Relaxed crystal structures

Li2Co3O6 (C2/m), relaxed in r2SCAN:
{"group": "C2/m", "cell": {"a": 4.841, "b": 8.376, "c": 4.975, "beta": 108.99}, "sites": [["Li", "4g", 0, 0.3341, 0], ["Co", "2d", 0, 0.5, 0.5], ["Co", "4h", 0, 0.1651, 0.5], ["O", "4i", 0.2427, 0, 0.7102], ["O", "8j", 0.2667, 0.1695, 0.2927]]}

Li3Rh4O8 (R-3m), relaxed in r2SCAN:
{"group": "R-3m", "cell": {"a": 6.028, "c": 14.584}, "sites": [["Li", "9d", 0.5, 0, 0.5], ["Rh", "3b", 0, 0, 0.5], ["Rh", "9e", 0.5, 0, 0], ["O", "6c", 0, 0, 0.2573], ["O", "18h", 0.1815, 0.8185, 0.0809]]}

Li5Rh3O8 (R-3m), relaxed in r2SCAN:
{"group": "R-3m", "cell": {"a": 5.964, "c": 14.116}, "sites": [["Li", "3a", 0, 0, 0], ["Li", "3b", 0, 0, 0.5], ["Li", "9d", 0.5, 0, 0.5], ["Rh", "9e", 0.5, 0, 0], ["O", "6c", 0, 0, 0.2547], ["O", "18h", 0.1738, 0.8262, 0.0767]]}

Li5Co3O8 (R-3m), relaxed in r2SCAN:
{"group": "R-3m", "cell": {"a": 5.595, "c": 13.892}, "sites": [["Li", "3a", 0, 0, 0], ["Li", "3b", 0, 0, 0.5], ["Li", "9d", 0.5, 0, 0.5], ["Co", "9e", 0.5, 0, 0], ["O", "6c", 0, 0, 0.2595], ["O", "18h", 0.1759, 0.8241, 0.0733]]}

LiRuO2 (Fd-3m), no spin, relaxed in r2SCAN:
{"group": "Fd-3m", "origin": 2, "cell": {"a": 8.33}, "sites": [["Li", "16c", 0, 0, 0], ["Ru", "16d", 0.5, 0.5, 0.5], ["O", "32e", 0.2502, 0.2502, 0.2502]]}

Li5V3O8 (R-3m), relaxed in r2SCAN:
{"group": "R-3m", "cell": {"a": 5.709, "c": 14.359}, "sites": [["Li", "3a", 0, 0, 0], ["Li", "3b", 0, 0, 0.5], ["Li", "9d", 0.5, 0, 0.5], ["V", "9e", 0.5, 0, 0], ["O", "6c", 0, 0, 0.2528], ["O", "18h", 0.1742, 0.8258, 0.0749]]}

LiNiO2 (C2/m), relaxed in r2SCANh:
{"group": "C2/m", "cell": {"a": 4.811, "b": 2.906, "c": 4.908, "beta": 107.03}, "sites": [["Li", "2a", 0, 0, 0], ["Ni", "2d", 0, 0.5, 0.5], ["O", "4i", 0.2511, 0, 0.7236]]}

Li5Ni3O8 (R-3m), relaxed in r2SCANh:
{"group": "R-3m", "cell": {"a": 5.599, "c": 13.929}, "sites": [["Li", "3a", 0, 0, 0], ["Li", "3b", 0, 0, 0.5], ["Li", "9d", 0.5, 0, 0.5], ["Ni", "9e", 0.5, 0, 0], ["O", "6c", 0, 0, 0.2589], ["O", "18h", 0.1761, 0.8239, 0.0732]]}

Li2Ni3O6 (C2/m), relaxed in r2SCANh:
{"group": "C2/m", "cell": {"a": 4.877, "b": 8.464, "c": 5.034, "beta": 108.93}, "sites": [["Li", "4g", 0, 0.3295, 0], ["Ni", "2d", 0, 0.5, 0.5], ["Ni", "4h", 0, 0.1645, 0.5], ["O", "4i", 0.2436, 0, 0.7033], ["O", "8j", 0.2675, 0.1781, 0.2869]]}

Li4MgNi3O8 (R-3m), relaxed in r2SCANh:
{"group": "R-3m", "cell": {"a": 5.694, "c": 14.092}, "sites": [["Mg", "3a", 0, 0, 0], ["Li", "3b", 0, 0, 0.5], ["Li", "9d", 0.5, 0, 0.5], ["Ni", "9e", 0.5, 0, 0], ["O", "6c", 0, 0, 0.2535], ["O", "18h", 0.1763, 0.8237, 0.0721]]}

Li3Cu2O4 (C2/m), relaxed in r2SCANh:
{"group": "C2/m", "cell": {"a": 9.89, "b": 2.76, "c": 7.153, "beta": 118.5}, "sites": [["Li", "2a", 0, 0, 0], ["Li", "4i", 0.6416, 0, 0.3706], ["Cu", "4i", 0.8421, 0, 0.2307], ["O", "4i", 0.4355, 0, 0.1568], ["O", "4i", 0.2563, 0, 0.3196]]}

Li4MgNi3O8 (R-3m), relaxed in r2SCAN:
{"group": "R-3m", "cell": {"a": 5.714, "c": 14.111}, "sites": [["Mg", "3a", 0, 0, 0], ["Li", "3b", 0, 0, 0.5], ["Li", "9d", 0.5, 0, 0.5], ["Ni", "9e", 0.5, 0, 0], ["O", "6c", 0, 0, 0.2534], ["O", "18h", 0.176, 0.824, 0.0725]]}
